Relaxed structures: amorphous B70Si30 oxynitride with 40% N

A learned potential made each cell by melting and quenching, and DFT then relaxed it at 0 K.

A cell of the glass, with its volume free (B29N23O35Si13), relaxed in r2SCAN+rVV10:
100
Lattice="10.9778 0 0 0 10.9778 0 0 0 10.9778" pbc="T T T"
N 7.165 6.757 0.122
Si 5.488 7.227 0.229
O 4.233 2.702 0.284
B 8.343 10.623 0.384
O 0.009 4.274 0.489
B 1.557 1.351 0.628
O 0.432 0.555 0.7
O 5.351 8.794 0.708
O 0.643 9.009 0.933
N 2.371 4.771 0.96
N 4.653 6.066 1.106
B 8.127 6.667 1.122
B 0.932 4.771 1.317
N 5.423 0.279 1.389
O 2.697 0.968 1.384
Si 4.225 1.542 1.458
B 3.239 5.738 1.469
B 5.359 9.799 1.637
N 7.914 10.694 1.744
B 6.775 0.696 1.816
N 9.085 6.628 1.96
N 7.004 1.998 2.308
O 0.477 5.282 2.502
B 4.58 6.597 2.466
Si 0.33 9.195 2.519
N 3.175 6.512 2.703
O 4.598 2.398 2.844
O 8.969 4.086 2.787
O 9.754 9.479 2.808
Si 9.854 5.462 2.888
B 8.564 10.119 2.914
O 5.449 9.453 2.972
B 5.927 2.65 3.063
O 1.148 10.452 3.13
O 5.619 7.05 3.196
O 0.873 7.919 3.34
Si 8.071 2.889 3.378
B 5.833 8.309 3.635
Si 2.259 7.285 3.854
O 6.583 3.442 3.999
O 7.999 10.21 4.179
B 1.382 0.044 4.322
N 9.053 1.921 4.321
O 9.999 5.902 4.428
O 3.279 8.478 4.392
B 10.144 1.336 4.599
O 6.501 8.468 4.801
B 3.356 9.64 5.039
N 2.663 10.865 4.96
N 0.349 0.767 5.065
O 2.054 6.357 5.136
B 7.182 9.652 5.096
Si 9.999 5.726 6.017
B 3.134 0.145 6.387
N 10.684 4.14 6.42
N 4.066 9.844 6.393
N 6.778 10.138 6.39
O 3.978 1.463 6.545
N 1.793 2.724 6.5
N 8.453 5.965 6.525
B 3.075 2.347 6.562
Si 0.795 1.253 6.669
B 1.12 4.016 6.671
Si 1.65 6.517 6.689
O 0.058 6.828 6.693
B 5.55 9.449 6.75
B 9.944 3.137 7.175
N 1.981 5.001 7.316
N 1.922 0.161 7.37
O 10.45 1.836 7.361
O 2.512 7.679 7.411
B 7.734 6.312 7.493
B 7.44 10.8 7.508
N 5.311 8.372 7.674
Si 3.636 8.755 7.747
O 8.792 3.423 7.823
O 6.856 0.904 8.097
O 8.568 10.21 8.108
N 6.997 6.612 8.622
B 5.809 7.422 8.627
B 1.917 10.404 8.614
B 1.933 4.499 8.7
O 3.082 9.694 8.935
O 0.712 4.161 9.171
B 7.183 1.242 9.421
O 3.114 4.225 9.357
O 0.838 10.269 9.42
Si 8.651 3.415 9.452
B 8.61 10.367 9.469
O 4.946 7.246 9.676
O 7.31 2.549 9.792
O 8.332 4.957 9.912
B 7.524 6.032 9.877
O 9.972 2.739 10.068
N 7.587 0.132 10.209
B 0.278 3.365 10.371
N 9.437 9.952 10.595
N 1.531 2.484 10.764
Si 2.888 3.526 10.83
Si 0.115 10.166 10.87

A cell of the glass, with its volume free (B30N24O35Si13), relaxed in r2SCAN+rVV10:
102
Lattice="10.6293 0 0 0 10.6293 0 0 0 10.6293" pbc="T T T"
O 1.917 7.16 0.237
O 0.049 5.203 0.342
Si 3.29 6.315 0.321
B 9.78 4.151 0.432
O 10.12 7.986 0.355
B 10.185 0.102 0.581
N 2.624 2.385 0.736
Si 5.699 10.479 0.794
B 3.398 1.371 0.909
O 0.866 0.042 1.063
N 4.557 7.208 1.1
O 8.642 4.299 1.173
O 2.936 5.064 1.21
N 6.63 5.766 1.154
N 4.15 0.325 1.395
N 9.127 0.097 1.593
B 7.413 4.631 1.65
Si 2.801 3.621 1.849
B 5.456 6.3 1.866
B 8.145 9.768 2.069
N 6.7 10.024 2.109
B 1.143 0.397 2.354
O 6.802 3.807 2.549
O 4.197 3.417 2.658
B 3.647 10.616 2.721
B 9.505 0.844 2.779
O 8.672 8.668 2.759
O 1.509 3.773 2.85
O 2.317 0.105 3.002
O 0.198 1.044 3.102
N 5.226 5.904 3.278
Si 5.444 4.181 3.392
O 8.593 1.314 3.661
O 8.226 6.055 3.703
Si 6.118 9.758 3.738
N 4.505 10.357 3.848
Si 8.219 7.672 3.979
N 6.565 8.149 4.184
Si 1.272 4.436 4.295
B 9.038 5.074 4.269
N 10.448 5.411 4.4
B 7.795 1.08 4.722
O 2.451 5.525 4.694
Si 5.461 6.93 4.655
O 8.55 3.943 4.818
O 6.995 10.612 4.799
N 5.534 3.532 4.94
B 3.819 0.333 5.021
B 4.603 2.634 4.995
N 3.547 1.777 5.1
B 10.488 6.601 5.263
N 9.484 7.713 5.259
O 1.524 3.248 5.397
O 4.249 7.726 5.439
O 7.731 1.911 5.778
B 7.982 3.235 5.861
B 2.221 6.097 5.918
O 6.192 6.153 5.872
B 2.512 2.472 5.962
O 3.409 10.234 6.066
N 0.899 6.563 6.287
B 9.509 8.643 6.344
B 3.849 7.509 6.752
N 3.223 6.231 6.991
N 7.701 3.871 7.118
B 6.669 5.887 7.097
N 9.523 9.488 7.308
N 2.6 2.4 7.373
B 8.557 5 7.39
O 7.994 6.246 7.418
O 9.88 4.77 7.513
Si 3.758 10.075 7.635
Si 0.511 5.746 7.763
O 3.909 8.457 7.752
B 6.446 3.795 7.888
O 5.109 0.197 8.059
N 5.898 5.109 8.083
B 2.012 1.334 8.228
B 1.698 3.26 8.186
B 2.991 5.525 8.219
O 7.716 0.55 8.325
N 1.769 4.695 8.262
O 5.958 2.631 8.396
O 2.483 0.075 8.464
Si 8.978 10.228 8.741
Si 6.273 1.089 8.759
N 0.958 2.16 8.807
O 0.213 6.832 8.9
B 5.218 5.925 9.072
N 3.82 5.802 9.376
B 10.518 1.903 9.705
N 5.989 6.98 9.691
O 8.37 9.033 9.733
N 10 0.504 9.815
O 8.337 6.693 10.342
B 8.921 7.941 10.303
O 6.17 0.993 10.393
O 9.977 2.914 10.49
Si 0.413 6.726 10.512
O 5.429 9.179 10.486
B 7.025 6.44 10.552
B 5.283 7.853 10.617

A cell of the glass, with its volume free (B28N22O33Si12), relaxed in r2SCAN+rVV10:
95
Lattice="10.3972 0 0 0 10.3972 0 0 0 10.3972" pbc="T T T"
B 2.518 4.638 0.004
O 9.738 5.457 -0.001
N 10.093 10.004 0.325
O 1.784 3.64 0.601
Si 2.638 2.196 0.679
O 1.675 0.928 0.81
Si 8.455 9.746 0.815
B 0.386 0.605 1.047
O 7.494 3.739 1.145
B 9.808 5.535 1.387
N 0.315 6.686 1.677
O 8.524 8.38 1.702
O 7.877 0.498 1.819
O 3.585 2.305 1.988
N 10.094 1.416 2.083
B 8.278 3.698 2.239
B 8.683 1.431 2.397
N 9.275 4.722 2.436
O 2.623 8.95 2.502
Si 9.816 7.841 2.575
O 5.9 5.556 2.716
B 0.508 2.239 2.846
B 5.281 6.726 2.865
N 8.185 2.561 3.177
O 0.309 9.045 3.208
N 4.642 7.756 3.25
Si 3.019 2.983 3.39
N 1.368 2.946 3.469
B 3.453 8.432 3.535
B 1.641 8.932 3.485
O 3.785 4.418 3.577
O 9.22 6.987 3.806
Si 5.359 4.546 3.98
Si 9.538 5.408 4.001
B 7.31 2.294 4.283
N 5.966 2.955 4.377
O 3.603 2.152 4.65
N 2.456 8.641 4.664
B 4.937 2.004 4.851
O 0.53 5.309 4.865
O 8.372 4.826 4.983
N 7.653 1.163 5.183
O 5.587 5.552 5.214
O 5.243 0.838 5.464
B 6.503 0.365 5.642
B 5.971 6.792 5.672
N 7.384 7.15 5.999
O 5.002 7.666 5.998
B 7.754 8.585 6.039
N 9.044 9.243 6.018
B 2.159 8.725 6.071
Si 8.932 0.582 6.215
O 0.137 1.035 6.229
N 6.603 9.462 6.205
Si 0.471 4.879 6.447
Si 8.125 5.661 6.378
O 0.004 3.321 6.467
B 0.759 2.196 6.647
O 0.917 8.407 6.632
B 5.595 8.61 6.812
B 10.08 8.872 7.002
O 3.098 9.137 7.011
O 9.608 5.737 7.097
O 7.004 4.859 7.195
N 2.084 2.347 7.295
B 2.784 3.671 7.307
N 1.993 4.91 7.254
O 6.515 2.406 7.646
N 4.207 3.717 7.796
N 8.358 0.852 7.862
Si 5.922 3.903 7.907
O 3.565 6.594 8.018
O 5.571 8.395 8.164
B 2.496 5.84 8.303
B 2.843 9.49 8.327
B 2.498 1.485 8.386
B 7.577 1.946 8.369
N 9.666 9.201 8.37
O 2.053 0.195 8.53
B 8.527 10.092 8.658
Si 4.428 7.591 8.993
B 3.954 3.299 9.211
O 3.412 8.816 9.382
N 3.304 2.073 9.483
O 7.889 2.534 9.579
N 6.204 4.346 9.573
B 0.017 9.107 9.583
N 1.959 5.754 9.7
O 0.791 8.001 9.702
O 7.712 9.799 9.771
B 5.098 5.194 10.068
O 5.096 6.591 10.103
B 7.206 3.563 10.228
N 3.939 4.371 10.226
Si 0.64 6.559 10.378

A cell of the glass, with its volume free (B28N22O33Si12), relaxed in r2SCAN+rVV10:
95
Lattice="10.4073 0 0 0 10.4073 0 0 0 10.4073" pbc="T T T"
N 3.465 1.742 0.091
O 6.383 1.69 0.076
N 5.14 4.001 0.27
Si 2.506 0.379 0.644
O 7.52 3.98 0.617
Si 4.917 2.402 0.723
O 9.01 1.927 0.794
O 3.371 9.429 0.848
O 3.839 6.45 0.874
B 6.338 4.556 0.954
O 5.922 10.034 1.033
N 10.249 4.031 1.252
B 9.639 2.797 1.677
Si 4.682 9.305 1.808
O 1.875 0.753 2.084
N 6.263 5.446 2.062
O 5.234 2.216 2.283
Si 4.695 6.269 2.256
B 10.2 4.909 2.461
N 5.074 7.882 2.644
N 8.982 5.486 2.919
B 7.434 5.52 2.99
O 9.516 2.558 3.06
O 8.474 8.623 3.089
B 1.405 0.173 3.238
O 0.998 4.978 3.167
N 4.315 10.254 3.19
O 3.667 5.493 3.271
N 10.401 0.067 3.408
O 7.812 0.459 3.586
Si 4.674 1.437 3.575
B 7.548 9.51 3.588
O 0.535 7.798 3.784
Si 9.244 1.213 3.929
Si 9.851 8.952 3.905
B 5.314 8.459 3.992
O 3.332 2.218 4.059
Si 2.3 5.195 4.113
B 3.452 9.573 4.217
B 8.803 5.907 4.308
O 6.495 9.036 4.308
O 2.154 9.989 4.253
N 7.364 5.754 4.404
O 5.676 1.518 4.846
B 0.6 6.845 4.785
N 4.155 8.556 4.919
O 1.853 6.418 5.085
B 3.33 2.941 5.225
O 2.58 4.057 5.24
N 9.731 6.351 5.309
O 9.353 9.144 5.466
N 9.236 1.185 5.707
O 5.169 6.538 5.651
B 4.2 7.492 5.912
Si 6.638 5.883 5.964
B 5.305 1.885 6.111
B 8.711 10.216 6.057
O 4.1 2.542 6.302
B 9.129 6.701 6.597
N 7.734 7.144 6.625
B 10.15 1.595 6.772
N 6.714 4.424 6.757
N 7.645 9.846 6.947
O 0.104 2.893 7.03
O 3.479 7.362 7.037
B 7.204 8.402 7.011
N 6.211 1.64 7.22
N 1.381 8.579 7.305
B 0.748 9.67 7.421
Si 7.11 3.078 7.518
O 5.929 8.273 7.574
B 6.776 0.364 7.696
N 0.278 0.544 7.705
O 9.791 6.556 7.786
B 2.432 7.798 7.791
B 0.602 3.27 8.279
N 8.217 2.64 8.645
B 10.107 5.792 8.838
B 5.751 8.831 8.789
B 1.029 0.96 8.907
N 1.455 2.31 8.997
N 0.235 4.438 8.986
O 4.663 5.695 8.992
N 6.301 10.16 8.993
O 3.294 3.801 9.117
O 2.547 7.425 9.139
B 2.736 2.638 9.554
B 4.385 4.493 9.563
Si 3.976 6.956 9.742
O 5.056 8.178 9.751
O 1.427 0.066 9.872
Si 7.899 2.612 10.22
O 9.959 6.087 10.214
B 6.223 0.27 10.287
B 10.335 4.729 10.401

A cell of the glass, with its volume free (B28N22O33Si12), relaxed in r2SCAN+rVV10:
95
Lattice="10.4262 0 0 0 10.4262 0 0 0 10.4262" pbc="T T T"
N 2.078 0.548 0.169
B 4.887 6.626 0.156
Si 2.344 7.424 0.182
B 6.442 3.666 0.287
B 0.706 0.162 0.372
Si 7.589 6.207 0.493
O 0.672 4.332 0.567
O 6.134 6.866 0.683
B 4.225 4.351 0.756
N 6.878 10.089 0.909
O 2.973 3.875 1.016
B 1.906 4.759 0.992
N 4.332 10.226 0.985
B 2.996 0.312 1.29
N 2.099 6.148 1.329
O 1.561 8.428 1.273
N 5.473 3.946 1.415
O 0.014 0.138 1.533
B 5.608 10.049 1.686
O 8.416 6.169 1.859
B 7.424 0.064 2.192
Si 1.488 7.291 2.505
O 2.592 0.542 2.563
B 9.947 0.842 2.573
N 8.494 0.921 2.702
O 8.494 3.569 2.718
B 5.516 4.687 2.656
N 6.246 10.059 3.009
Si 8.162 5.118 3.069
O 4.298 5.172 3.205
O 0.186 6.583 3.156
O 6.574 5.147 3.366
B 1.879 1.119 3.568
N 0.433 1.44 3.577
Si 8.062 2.281 3.641
O 2.161 7.982 3.8
N 8.024 8.585 3.925
O 6.502 2.379 4.003
B 6.73 9.17 4.067
B 4.203 5.968 4.258
O 8.956 5.517 4.407
B 10.106 6.244 4.391
B 9.068 8.88 4.611
N 2.69 1.414 4.742
B 10.392 2.141 4.786
B 5.484 2.269 4.908
B 3.794 0.507 5.11
N 8.973 2.304 5.095
O 3.577 9.607 5.121
N 3.982 6.786 5.227
Si 2.968 8.132 5.248
O 10.197 9.085 5.235
O 4.858 3.422 5.266
O 6.103 9.145 5.307
N 5.104 0.991 5.476
O 0.874 2.707 5.645
O 0.252 6.575 5.572
B 6.166 0.029 5.706
B 2.214 2.375 5.668
O 7.394 0.445 6.153
Si 0.307 7.975 6.408
B 4.297 3.459 6.549
Si 8.318 1.71 6.569
N 1.964 8.267 6.729
N 2.992 2.978 6.756
O 9.599 1.211 7.447
B 6.515 3.922 7.497
O 5.151 3.958 7.506
N 7.257 2.651 7.647
O 7.254 5.08 7.576
N 9.668 8.103 7.659
B 2.275 2.643 7.976
B 2.317 8.449 8.147
O 2.119 1.296 8.214
O 9.737 4.525 8.629
B 9.073 7.546 8.637
O 1.698 3.57 8.766
N 3.11 9.566 8.771
B 7.039 2.004 8.921
Si 8.254 5.097 8.856
Si 9.433 0.932 9.042
O 1.78 7.524 9.07
B 2.416 0.366 9.161
N 7.753 0.772 9.241
O 5.847 9.662 9.235
N 8.409 6.73 9.507
Si 0.302 3.644 9.576
O 10.41 10.213 9.638
O 9.951 2.266 9.845
O 6.219 2.549 9.929
Si 4.392 9.31 9.91
B 6.882 10.281 9.94
N 7.442 4.602 10.298
O 4.354 5.38 10.272
N 4.03 7.719 10.404

A cell of the glass, with its volume free (B28N22O33Si12), relaxed in r2SCAN+rVV10:
95
Lattice="10.6024 0 0 0 10.6024 0 0 0 10.6024" pbc="T T T"
B 6.479 5.976 0.025
B 5.572 8.488 0.001
O 5.857 7.175 0.252
O 1.817 3.873 0.359
B 0.7 3.104 0.455
B 6.368 3.558 0.519
Si 0.741 8.46 0.846
N 5.407 2.483 0.859
N 6.188 4.908 0.921
O 1.138 10.033 0.904
O 2.012 7.4 1.058
O 5.414 9.325 1.068
O 3.808 5.168 1.42
O 10.561 3.105 1.599
O 2.042 1.455 1.665
B 5.098 5.274 1.834
B 1.263 0.379 1.895
B 4.732 2.251 2.018
N 10.162 8.174 2.046
O 7.678 8.479 2.011
B 8.908 8.761 2.51
Si 6.205 9.075 2.45
B 2.538 2.326 2.679
B 0.341 3.46 2.879
N 3.906 2.165 3
O 0.642 0.296 3.126
O 5.461 5.72 3.066
N 1.689 3.3 3.345
B 0.174 7.651 3.307
N 6.308 10.514 3.417
O 0.058 6.336 3.549
O 8.283 1.468 3.595
O 6.984 3.669 3.639
N 5.19 8.406 3.63
N 9.791 3.895 3.683
O 8.981 9.539 3.662
B 7.365 0.565 4.118
Si 8.403 2.997 4.088
Si 6.544 5.157 4.142
B 5.365 9.769 4.217
Si 10.484 9.982 4.194
O 8.023 5.92 4.311
O 0.623 8.513 4.285
Si 9.602 5.433 4.364
B 2.411 3.598 4.64
O 3.039 4.811 4.879
B 4.518 8.24 4.922
N 4.593 9.673 5.402
O 7.392 0.4 5.475
O 5.681 5.16 5.504
O 10.355 0.13 5.611
N 2.491 2.54 5.565
O 4.033 7.175 5.583
O 8.462 3.274 5.687
Si 4.124 5.552 5.87
O 10.091 5.598 5.937
B 2.953 1.531 6.162
B 0.562 5.901 6.629
B 4.707 10.455 6.603
B 7.183 10.406 6.665
Si 9.687 0.291 7.089
N 3.583 0.66 7.059
Si 9.114 3.092 7.139
N 8.426 9.712 7.204
N 1.587 6.187 7.318
N 5.945 10.497 7.35
O 8.72 1.545 7.438
O 0.136 3.026 7.418
N 3.884 5.218 7.569
B 8.563 8.46 7.636
O 6.049 4.067 8.048
N 8.772 7.244 8.012
O 0.301 0.452 8.144
O 8.465 4.155 8.109
B 2.66 5.823 8.147
B 3.493 1.288 8.372
B 4.752 4.343 8.375
Si 0.762 1.99 8.541
O 2.359 2.006 8.625
B 8.062 6.425 8.744
B 7.25 4.199 8.87
Si 5.849 0.042 9.085
N 4.555 1.228 9.344
O 5.461 9.051 9.376
N 7.281 5.659 9.488
N 4.219 3.755 9.634
N 2.598 6.047 9.62
N 7.275 0.526 9.815
B 7.379 1.817 9.919
O 0.706 7.844 9.894
O 0.19 2.39 9.997
B 4.681 2.443 10.133
N 7.262 3.18 10.05
B 1.804 7.031 10.3
Si 3.137 4.717 10.587
